Relaxed structures from a DFT study of the aqueous cleavage of the Si-C bond of Si(CH2SiH3)F2-CH2SiH3 (a cluster model of SiC or SiCO) by F⁻; 3 further explicit waters

They can include metastable forms and fragments. Learned potentials proposed many of the starting structures.

The reactants' complex (2 C, 3 F, 16 H, 3 O and 3 Si atoms, charge -1, singlet), relaxed in B3LYP-D4 in a continuum of water:
27
pbc="F F F"
F 0.974 0.58 2.025
Si 0.692 -0.626 0.97
F 2.142 -0.808 0.255
C 0.291 -2.148 1.913
Si -1.357 -2.202 2.819
C -0.514 -0.056 -0.285
Si -0.947 -1.235 -1.684
F 0.934 2.729 -1.615
O 2.677 0.894 -2.194
O -1.376 2.706 -2.777
O 1.036 3.39 0.892
H 0.308 -2.993 1.2
H 1.098 -2.328 2.646
H -1.438 -1.107 3.819
H -1.505 -3.502 3.521
H -2.478 -2.047 1.858
H -1.45 0.198 0.243
H -0.127 0.878 -0.732
H 0.258 -1.553 -2.491
H -1.498 -2.504 -1.144
H -1.965 -0.616 -2.568
H 2.648 0.271 -1.453
H 2.002 1.591 -1.962
H -1.937 2.115 -2.255
H -0.492 2.698 -2.311
H 0.995 3.124 -0.069
H 1.027 2.552 1.378

The products' complex (2 C, 3 F, 16 H, 3 O and 3 Si atoms, charge -1, singlet), relaxed in B3LYP-D4 in a continuum of water:
27
pbc="F F F"
F 3.327 0.842 0.221
Si 1.717 0.62 -0.088
F 1.997 1.167 -1.703
C 1.159 -1.075 -0.645
Si 2.533 -2.333 -0.775
C -2.498 -0.316 -0.487
Si -2.291 0.996 -1.8
F 1.535 0.198 1.597
O -0.691 -0.564 2.937
O -1.352 2.085 2.093
O 0.683 1.917 0.191
H 0.416 -1.479 0.061
H 0.682 -1.008 -1.635
H 2.014 -3.653 -1.226
H 3.203 -2.543 0.536
H 3.572 -1.905 -1.75
H -2.501 -1.319 -0.942
H -3.449 -0.175 0.052
H -2.274 2.361 -1.21
H -1.028 0.811 -2.562
H -3.414 0.944 -2.776
H 0.154 -0.37 2.476
H -0.448 -0.676 3.868
H -1.275 1.198 2.501
H -0.645 2.072 1.41
H -1.676 -0.269 0.242
H 0.551 2.477 -0.587

An intermediate (2 C, 3 F, 16 H, 3 O and 3 Si atoms, charge -1, singlet), relaxed in B3LYP-D4 in a continuum of water:
27
pbc="F F F"
F -0.955 2.417 1.331
Si -0.051 1.091 0.676
F 0.177 0.542 2.229
C -1.53 0.415 -0.258
Si -2.757 -0.538 0.779
C 1.255 2.213 -0.066
Si 2.698 2.574 1.064
F 0.95 -0.357 0.186
O 1.241 -0.922 -2.514
O 0.357 -2.967 0.395
O -0.666 -3.001 -2.163
H -1.21 -0.241 -1.082
H -2.085 1.261 -0.698
H -3.344 0.314 1.848
H -3.882 -1.046 -0.054
H -2.133 -1.715 1.44
H 1.666 1.759 -0.982
H 0.802 3.18 -0.339
H 2.252 3.235 2.32
H 3.421 1.331 1.443
H 3.684 3.48 0.412
H 0.572 -1.64 -2.533
H 1.22 -0.633 -1.58
H 0.57 -2.006 0.413
H -0.311 -3.084 1.088
H -1.553 -2.611 -2.14
H -0.387 -3.051 -1.215

An intermediate (2 C, 3 F, 16 H, 3 O and 3 Si atoms, charge -1, singlet), relaxed in B3LYP-D4 in a continuum of water:
27
pbc="F F F"
F 0.925 -1.243 -1.854
Si 0.789 -0.347 -0.366
F 0.483 0.634 1.122
C 2.225 0.782 -0.813
Si 1.704 2.29 -1.781
C 0.997 -1.897 0.679
Si -0.586 -2.849 0.945
F -1.976 -0.434 -2.905
O -1.466 0.713 2.914
O -0.782 0.094 -0.879
O -2.597 1.578 0.544
H 2.734 1.135 0.099
H 2.961 0.235 -1.425
H 2.866 3.164 -2.108
H 1.062 1.918 -3.07
H 0.733 3.122 -1.02
H 1.404 -1.646 1.672
H 1.706 -2.583 0.185
H -1.598 -2.043 1.68
H -0.353 -4.086 1.743
H -1.197 -3.269 -0.344
H -2.457 2.535 0.471
H -0.683 0.597 2.325
H -1.778 -0.188 3.088
H -1.342 0.67 -0.305
H -1.443 -0.232 -2.062
H -2.333 1.351 1.467
